Relaxed surfaces of Bi3Ni2CoO8 (Pmc21)

Miller indices refer to the conventional cell with roughly a = 11.5 Å, b = 5.6 Å, c = 5.7 Å. A slab's termination, or an adsorbate's site, needn't be the most stable one. Unless it was free, the lattice is the bulk crystal's, which may come from another functional.

A (011) slab (36 Bi, 12 Co, 24 Ni and 96 O atoms), relaxed in r2SCAN with the first 56 atoms held:
168
Lattice="7.9858 0 0 0 22.9448 0 0 0 24.7048" pbc="T T F"
O 2.126 2.415 11.236
O 4.586 4.069 11.223
O 4.586 7.403 11.223
O 2.126 9.058 11.236
O 2.126 13.887 11.236
O 4.586 15.542 11.223
O 4.586 18.876 11.223
O 2.126 20.53 11.236
Co 0.199 5.736 11.325
Co 0.199 17.209 11.325
O 0.528 0 11.398
Ni 4.13 2.025 11.426
Ni 4.13 9.447 11.426
O 0.528 11.472 11.398
Ni 4.13 13.497 11.426
Ni 4.13 20.92 11.426
Ni 0.072 2.025 11.492
O 2.093 5.736 11.474
Ni 0.072 9.447 11.492
Ni 0.072 13.497 11.492
O 2.093 17.209 11.474
Ni 0.072 20.92 11.492
Co 3.963 5.736 11.555
Co 3.963 17.209 11.555
O 4.039 0 11.883
O 7.857 4.069 11.949
O 7.857 7.403 11.949
O 4.039 11.472 11.883
O 7.857 15.542 11.949
O 7.857 18.876 11.949
O 6.118 1.852 12.021
O 6.118 9.62 12.021
O 6.118 13.324 12.021
O 6.118 21.093 12.021
Bi 1.883 0 13.081
Bi 1.883 11.472 13.081
Bi 5.73 0 13.229
Bi 1.97 3.632 13.169
Bi 1.97 7.841 13.169
Bi 5.73 11.472 13.229
Bi 1.97 15.104 13.169
Bi 1.97 19.313 13.169
Bi 5.818 3.632 13.315
Bi 5.818 7.841 13.315
Bi 5.818 15.104 13.315
Bi 5.818 19.313 13.315
O 4.123 5.736 13.448
O 4.123 17.209 13.448
O 0.677 1.852 13.476
O 3.886 2.415 13.482
O 3.886 9.058 13.482
O 0.677 9.62 13.476
O 0.677 13.324 13.476
O 3.886 13.887 13.482
O 3.886 20.53 13.482
O 0.677 21.093 13.476
O 6.04 5.736 7.179
O 6.04 17.209 7.179
O 0.377 4.034 7.44
Co 4.312 5.736 7.353
O 0.377 7.438 7.44
O 0.377 15.507 7.44
Co 4.312 17.209 7.353
O 0.377 18.91 7.44
Ni 0.056 1.995 7.549
O 6.051 2.001 7.479
Ni 0.056 9.477 7.549
O 6.051 9.472 7.479
Ni 0.056 13.467 7.549
O 6.051 13.473 7.479
Ni 0.056 20.95 7.549
O 6.051 20.944 7.479
Ni 3.991 2.011 7.578
Co 7.841 5.736 7.558
Ni 3.991 9.461 7.578
Ni 3.991 13.483 7.578
Co 7.841 17.209 7.558
Ni 3.991 20.934 7.578
O 4.003 0 7.658
O 4.003 11.472 7.658
O 0.164 0 7.825
O 3.785 4.074 7.757
O 3.785 7.399 7.757
O 0.164 11.472 7.825
O 3.785 15.546 7.757
O 3.785 18.871 7.757
O 2.047 1.94 7.943
O 2.047 9.532 7.943
O 2.047 13.413 7.943
O 2.047 21.004 7.943
Bi 5.861 0 8.792
Bi 5.861 11.472 8.792
Bi 1.965 0 9.058
Bi 5.945 3.526 9.093
Bi 5.945 7.947 9.093
Bi 1.965 11.472 9.058
Bi 5.945 14.998 9.093
Bi 5.945 19.419 9.093
Bi 1.805 3.66 9.232
Bi 1.805 7.812 9.232
Bi 1.805 15.132 9.232
Bi 1.805 19.285 9.232
O 4.523 1.931 9.529
O 7.863 2.422 9.548
O 7.863 9.05 9.548
O 4.523 9.541 9.529
O 4.523 13.403 9.529
O 7.863 13.895 9.548
O 7.863 20.523 9.548
O 4.523 21.014 9.529
O 7.85 5.736 9.551
O 7.85 17.209 9.551
O 6.111 2.542 15.305
Co 4.235 5.736 15.326
O 6.111 8.931 15.305
O 6.111 14.014 15.305
Co 4.235 17.209 15.326
O 6.111 20.403 15.305
O 4.611 0 15.439
Ni 0.129 2.031 15.4
O 0.783 3.995 15.356
O 0.783 7.478 15.356
Ni 0.129 9.442 15.4
O 4.611 11.472 15.439
Ni 0.129 13.503 15.4
O 0.783 15.467 15.356
O 0.783 18.95 15.356
Ni 0.129 20.914 15.4
Ni 4.057 1.996 15.506
Ni 4.057 9.476 15.506
Ni 4.057 13.469 15.506
Ni 4.057 20.949 15.506
Co 0.003 5.736 15.634
Co 0.003 17.209 15.634
O 6.114 5.736 15.683
O 6.114 17.209 15.683
O 7.839 0 15.836
O 7.839 11.472 15.836
O 3.739 4.081 15.949
O 3.739 7.391 15.949
O 3.739 15.554 15.949
O 3.739 18.863 15.949
O 2.124 1.63 15.955
O 2.124 9.842 15.955
O 2.124 13.103 15.955
O 2.124 21.315 15.955
Bi 1.526 0 17.147
Bi 1.526 11.472 17.147
Bi 5.837 0 17.171
Bi 5.982 3.521 17.218
Bi 1.826 3.697 17.225
Bi 1.826 7.776 17.225
Bi 5.982 7.952 17.218
Bi 5.837 11.472 17.171
Bi 5.982 14.993 17.218
Bi 1.826 15.169 17.225
Bi 1.826 19.248 17.225
Bi 5.982 19.424 17.218
O 7.846 2.455 17.429
O 1.018 5.736 17.385
O 7.846 9.017 17.429
O 7.846 13.927 17.429
O 1.018 17.209 17.385
O 7.846 20.49 17.429
O 4.667 1.853 17.502
O 4.667 9.62 17.502
O 4.667 13.325 17.502
O 4.667 21.092 17.502

A (010) slab (24 Bi, 8 Co, 16 Ni and 64 O atoms), relaxed in r2SCAN:
112
Lattice="5.6621 0 0 0 22.9448 0 0 0 24.9599" pbc="T T F"
O 3.207 1.71 7.287
O 3.207 9.762 7.287
O 3.207 13.183 7.287
O 3.207 21.235 7.287
O 1.706 4.019 7.776
O 1.706 7.454 7.776
O 1.706 15.491 7.776
O 1.706 18.926 7.776
Bi 3.956 3.522 8.183
Bi 3.956 7.951 8.183
Bi 3.956 14.994 8.183
Bi 3.956 19.423 8.183
Co 1.513 5.736 8.285
Co 1.513 17.209 8.285
Ni 1.52 2.042 8.385
Ni 1.52 9.43 8.385
Ni 1.52 13.515 8.385
Ni 1.52 20.903 8.385
Bi 3.766 0 8.476
Bi 3.766 11.472 8.476
O 1.644 0 8.833
O 1.644 11.472 8.833
O 3.103 5.736 9.391
O 3.103 17.209 9.391
O 5.6 2.502 9.48
O 5.6 8.97 9.48
O 5.6 13.975 9.48
O 5.6 20.443 9.48
O 0.25 5.736 9.712
O 0.25 17.209 9.712
O 2.891 2.529 9.812
O 2.891 8.944 9.812
O 2.891 14.001 9.812
O 2.891 20.416 9.812
Co 4.292 5.736 10.697
Co 4.292 17.209 10.697
Bi 1.177 3.761 11.008
Bi 1.177 7.711 11.008
Bi 1.177 15.234 11.008
Bi 1.177 19.183 11.008
O 4.624 0 11.071
Ni 4.39 2.102 11.121
Ni 4.39 9.37 11.121
O 4.624 11.472 11.071
Ni 4.39 13.575 11.121
Ni 4.39 20.843 11.121
Bi 1.118 0 11.254
Bi 1.118 11.472 11.254
O 4.642 4.165 11.618
O 4.642 7.308 11.618
O 4.642 15.637 11.618
O 4.642 18.78 11.618
O 0.515 1.97 12.129
O 0.515 9.502 12.129
O 0.515 13.443 12.129
O 0.515 20.975 12.129
O 3.346 1.97 12.83
O 3.346 9.502 12.83
O 3.346 13.443 12.83
O 3.346 20.975 12.83
O 1.811 4.165 13.342
O 1.811 7.308 13.342
O 1.811 15.637 13.342
O 1.811 18.78 13.342
Bi 3.949 0 13.706
Bi 3.949 11.472 13.706
Ni 1.559 2.102 13.839
Ni 1.559 9.37 13.839
Ni 1.559 13.575 13.839
Ni 1.559 20.843 13.839
O 1.793 0 13.889
O 1.793 11.472 13.889
Bi 4.008 3.761 13.952
Bi 4.008 7.711 13.952
Bi 4.008 15.234 13.952
Bi 4.008 19.183 13.952
Co 1.461 5.736 14.263
Co 1.461 17.209 14.262
O 0.06 2.529 15.148
O 0.06 8.944 15.148
O 0.06 14.001 15.148
O 0.06 20.416 15.148
O 3.081 5.736 15.248
O 3.081 17.209 15.248
O 2.769 2.502 15.48
O 2.769 8.97 15.48
O 2.769 13.975 15.48
O 2.769 20.443 15.48
O 0.272 5.736 15.568
O 0.272 17.209 15.569
O 4.475 0 16.127
O 4.475 11.472 16.127
Bi 0.935 0 16.484
Bi 0.935 11.472 16.484
Ni 4.352 2.042 16.574
Ni 4.352 9.43 16.574
Ni 4.352 13.515 16.574
Ni 4.352 20.903 16.574
Co 4.344 5.736 16.675
Co 4.344 17.209 16.675
Bi 1.125 3.522 16.777
Bi 1.125 7.951 16.777
Bi 1.125 14.994 16.777
Bi 1.125 19.423 16.777
O 4.537 4.019 17.184
O 4.537 7.454 17.184
O 4.537 15.491 17.184
O 4.537 18.926 17.184
O 0.376 1.71 17.673
O 0.376 9.762 17.673
O 0.376 13.183 17.673
O 0.376 21.235 17.673

A (100) slab (12 Bi, 4 Co, 8 Ni and 32 O atoms), relaxed in r2SCAN with the first 28 atoms held:
56
Lattice="5.6315 0 0 0 5.6621 0 0 0 35.7379" pbc="T T F"
Bi 4.12 1.091 12.966
O 1.75 1.775 12.966
Bi 1.512 3.922 12.966
O 3.882 4.606 12.966
O 5.25 0.515 14.818
O 0.382 3.346 14.818
Ni 1.362 1.517 14.991
Ni 4.27 4.348 14.991
O 2.992 2.794 15.381
O 2.64 5.625 15.381
Bi 4.121 1.215 16.598
Bi 1.511 4.046 16.598
O 0.896 1.697 17.035
O 4.736 4.528 17.035
O 2.832 0.107 18.702
Co 1.57 1.489 18.702
O 2.8 2.938 18.702
Co 4.061 4.321 18.702
O 0.896 1.697 20.369
O 4.736 4.528 20.369
Bi 4.121 1.215 20.807
Bi 1.511 4.046 20.807
O 2.992 2.794 22.024
O 2.64 5.625 22.024
Ni 1.362 1.517 22.414
Ni 4.27 4.348 22.414
O 5.25 0.515 22.587
O 0.382 3.346 22.587
O 3.06 2.596 6.746
O 2.374 5.387 7.043
Co 1.974 1.374 7.348
Co 3.623 4.114 7.446
O 0.964 1.778 8.812
O 4.675 4.605 8.838
Bi 4.205 1.221 9.367
Bi 1.42 4.074 9.352
O 2.661 5.66 10.537
O 2.981 2.81 10.557
Ni 1.4 1.537 10.937
Ni 4.235 4.35 10.94
O 5.295 0.498 11.102
O 0.337 3.317 11.13
Bi 4.09 1.172 24.433
O 1.762 1.779 24.409
Bi 1.532 3.962 24.448
O 3.885 4.619 24.477
O 5.203 0.554 26.223
O 0.319 3.401 26.193
Ni 1.405 1.45 26.411
Ni 4.227 4.385 26.4
O 2.571 5.463 26.747
O 3.031 2.709 26.789
Bi 4.287 1.157 28.107
Bi 1.339 3.902 28.072
O 4.748 4.553 28.179
O 0.756 1.764 28.31

A (111) slab (36 Bi, 12 Co, 24 Ni and 96 O atoms), relaxed in r2SCAN with the first 72 atoms held:
168
Lattice="7.9858 0 0 -0.0434 24.2948 0 0 0 25.9532" pbc="T T F"
O 0.677 9.929 10.748
O 4.648 22.076 10.748
O 3.886 10.458 10.938
O 7.857 22.606 10.938
O 6.141 5.323 11.001
Bi 1.97 11.711 11.043
O 2.126 17.47 11.001
Bi 5.942 23.858 11.043
O 3.886 3.526 11.131
O 7.857 15.673 11.131
Bi 5.818 11.663 11.181
Bi 1.803 23.81 11.181
Ni 0.159 5.629 11.308
Ni 4.13 17.776 11.308
Ni 4.086 5.607 11.37
Ni 0.072 17.754 11.37
O 2.146 5.597 11.927
O 4.543 7.55 11.948
O 6.118 17.744 11.927
O 0.528 19.698 11.948
O 0.152 1.459 11.998
O 4.123 13.607 11.998
Bi 5.985 3.538 12.427
O 0.068 7.391 12.406
Bi 1.97 15.685 12.427
O 4.039 19.538 12.406
Bi 1.847 3.49 12.565
Ni 0.159 9.454 12.64
O 6.141 9.884 12.588
Bi 5.818 15.637 12.565
Ni 4.13 21.601 12.64
O 2.126 22.031 12.588
Ni 4.086 9.432 12.702
Ni 0.072 21.579 12.702
O 7.9 4.585 13.122
O 2.146 9.095 13.144
O 0.615 11.451 13.12
O 3.886 16.732 13.122
O 6.118 21.242 13.144
O 4.586 23.598 13.12
O 4.692 5.118 13.301
O 0.677 17.266 13.301
Bi 5.898 6.997 13.537
Bi 1.883 19.144 13.537
Bi 1.758 6.949 13.676
Bi 5.73 19.096 13.676
Co 0.243 0.845 13.764
O 3.886 11.212 13.806
Co 4.214 12.992 13.764
O 7.857 23.36 13.806
O 2.137 0.795 13.905
O 6.108 12.943 13.905
Co 4.007 0.769 13.981
Co -0.008 12.916 13.981
O 4.63 2.452 14.216
O 0.615 14.6 14.216
O 4.692 8.616 14.519
O 0.677 20.764 14.519
O 7.9 9.146 14.709
O 3.886 21.293 14.709
O 2.17 4.01 14.772
Bi 5.985 10.398 14.814
O 6.141 16.158 14.772
Bi 1.97 22.545 14.814
O 7.9 2.214 14.902
O 3.886 14.361 14.902
Bi 1.847 10.35 14.952
Bi 5.818 22.498 14.952
Ni 0.115 4.295 15.141
Ni 4.173 4.316 15.079
Ni 4.086 16.442 15.141
Ni 0.159 16.464 15.079
O 2.136 6.752 7.425
O 6.107 18.899 7.425
Ni 0.149 7.042 7.718
Ni 4.047 7.089 7.731
Ni 0.032 19.236 7.731
Ni 4.12 19.19 7.718
O 6.105 6.905 7.921
O 2.091 19.052 7.921
O 4.15 3.342 8.344
O 0.135 15.49 8.344
O 0.139 8.84 8.412
O 4.111 20.987 8.412
O 4.241 8.801 8.585
O 0.227 20.948 8.585
Bi 2.078 4.864 8.675
Bi 6.049 17.011 8.675
Bi 5.863 4.647 8.917
O 2.146 10.752 8.922
Bi 1.848 16.794 8.917
O 6.117 22.899 8.922
Ni 0.095 10.767 9.008
Ni 4.143 10.764 8.955
Ni 0.129 22.912 8.955
Ni 4.066 22.914 9.008
O 3.925 5.865 9.32
O 6.146 10.52 9.338
O 7.896 18.013 9.32
O 2.132 22.667 9.338
O 0.474 0.518 9.418
O 4.445 12.665 9.418
O 0.594 6.274 9.477
O 4.565 18.421 9.477
Bi 1.982 8.56 9.575
Bi 5.953 20.707 9.575
Co 4.283 2.219 9.739
Bi 6.084 8.31 9.66
Co 0.268 14.367 9.739
Bi 2.069 20.457 9.66
O 4.055 0.426 9.967
O 6.179 2.536 10.034
O 0.04 12.573 9.967
O 2.164 14.684 10.034
Co 0.009 2.05 10.161
Co 3.981 14.197 10.161
O 0.763 3.722 10.419
O 4.734 15.87 10.419
O 6.182 4.49 15.663
O 0.585 6.26 15.683
O 2.168 16.638 15.663
O 4.557 18.408 15.683
O 4.526 0.161 15.751
O 0.511 12.309 15.751
O 3.962 6.14 16.069
O 7.934 18.288 16.069
Bi 1.763 2.255 16.27
Bi 5.734 14.402 16.27
Ni 4.144 8.11 16.406
Ni 0.13 20.257 16.406
Bi 5.547 2.079 16.508
Ni 0.104 8.072 16.459
O 2.144 8.581 16.495
Bi 1.533 14.227 16.508
Ni 4.075 20.22 16.459
O 6.115 20.728 16.494
O 4.04 3.561 16.944
O 6.145 7.64 16.889
O 0.026 15.708 16.944
O 2.131 19.788 16.889
O 0.642 3.863 17.097
O 4.613 16.01 17.097
O 4.833 10.065 17.187
O 0.818 22.213 17.187
Bi 1.842 5.644 17.279
Bi 5.814 17.792 17.279
Bi 5.484 5.444 17.366
Bi 1.47 17.591 17.366
O 0.311 1.039 17.543
O 4.282 13.186 17.543
O 7.695 9.89 17.6
Co 3.863 11.543 17.6
Co 0.342 11.624 17.632
O 3.68 22.038 17.6
Co 7.834 23.69 17.6
Co 4.313 23.771 17.632
O 2.186 11.095 17.892
O 6.157 23.242 17.892
O 4.326 1.078 18.222
O 0.312 13.226 18.222
O 0.603 7.235 18.296
O 4.574 19.382 18.296
O 3.914 7.829 18.441
O 7.885 19.976 18.441
Bi 2.016 8.836 18.649
Bi 5.972 8.878 18.574
Bi 1.957 21.026 18.574
Bi 5.987 20.984 18.649

A (100) slab (24 Bi, 8 Co, 16 Ni and 64 O atoms), relaxed in r2SCAN:
112
Lattice="5.6621 0 0 0 11.2629 0 0 0 37.4048" pbc="T T F"
O 2.668 8.236 6.79
O 5.498 8.641 6.797
Co 1.366 9.253 7.342
Co 4.194 7.63 7.353
O 4.346 6.617 8.781
O 1.527 10.276 8.762
O 4.633 0.904 9.018
O 1.801 4.738 9.038
Bi 1.064 1.509 9.337
Bi 1.329 6.849 9.302
Bi 4.171 10.059 9.286
Bi 3.892 4.132 9.355
O 2.8 2.66 10.592
O 5.634 2.968 10.59
O 2.595 8.056 10.602
O 5.434 8.835 10.582
Ni 4.333 7.088 10.893
Ni 1.508 9.813 10.88
Ni 4.33 1.386 10.992
Ni 1.491 4.246 11
O 0.587 0.36 11.092
O 3.416 5.27 11.125
O 0.453 6.049 11.075
O 3.286 10.852 11.056
Bi 1.174 7.183 12.911
O 4.656 7.454 12.923
O 1.833 9.467 12.925
Bi 4.013 9.745 12.903
Bi 1.117 1.519 12.967
O 4.629 1.697 12.988
O 1.772 3.885 12.986
Bi 3.928 4.106 12.988
O 3.355 5.312 14.745
O 0.579 0.345 14.794
O 0.538 6.042 14.831
O 3.396 10.846 14.825
Ni 4.406 1.336 14.999
Ni 1.545 4.294 14.988
Ni 4.391 7.026 14.954
Ni 1.571 9.874 14.968
O 2.806 8.23 15.338
O 5.648 8.657 15.318
O 2.868 2.665 15.355
O 0.049 2.938 15.36
Bi 1.288 1.522 16.55
Bi 4.045 4.167 16.613
Bi 1.276 7.106 16.558
Bi 4.1 9.747 16.561
O 4.59 0.808 17.025
O 1.829 4.847 17.017
O 4.537 6.663 17.073
O 1.773 10.294 17.054
O 0.088 2.91 18.442
O 2.998 2.879 18.406
Co 4.366 1.6 18.643
Co 1.484 4.001 18.708
Co 1.484 9.632 18.697
Co 4.366 7.232 18.762
O 0.088 8.541 18.963
O 2.998 8.511 18.998
O 4.537 1.031 20.332
O 1.773 4.662 20.35
O 4.59 6.44 20.38
O 1.829 10.478 20.387
Bi 1.276 1.474 20.847
Bi 4.1 4.115 20.844
Bi 4.045 9.799 20.792
Bi 1.288 7.153 20.855
O 2.868 8.297 22.049
O 0.049 8.57 22.045
O 2.806 2.598 22.067
O 5.648 3.026 22.087
Ni 1.571 4.243 22.437
Ni 4.406 6.968 22.406
Ni 1.545 9.925 22.417
Ni 4.391 1.395 22.451
O 0.538 0.411 22.574
O 3.396 5.214 22.579
O 0.579 5.976 22.611
O 3.355 10.943 22.659
Bi 1.117 7.15 24.438
O 4.629 7.329 24.417
O 1.772 9.517 24.419
Bi 3.928 9.737 24.417
Bi 1.174 1.552 24.494
O 4.656 1.823 24.481
O 1.833 3.836 24.479
Bi 4.013 4.113 24.502
O 0.453 0.418 26.33
O 3.286 5.221 26.349
O 0.587 5.992 26.313
O 3.416 10.901 26.279
Ni 4.33 7.018 26.413
Ni 1.491 9.877 26.405
Ni 4.333 1.456 26.512
Ni 1.508 4.181 26.525
O 2.595 2.425 26.803
O 5.434 3.204 26.822
O 2.8 8.291 26.813
O 5.634 8.6 26.815
Bi 3.892 9.764 28.05
Bi 1.329 1.217 28.103
Bi 4.171 4.427 28.119
Bi 1.064 7.141 28.067
O 4.633 6.536 28.387
O 1.801 10.37 28.367
O 4.346 0.985 28.623
O 1.527 4.645 28.643
Co 4.194 1.998 30.052
Co 1.366 3.622 30.063
O 2.668 2.605 30.615
O 5.498 3.01 30.608
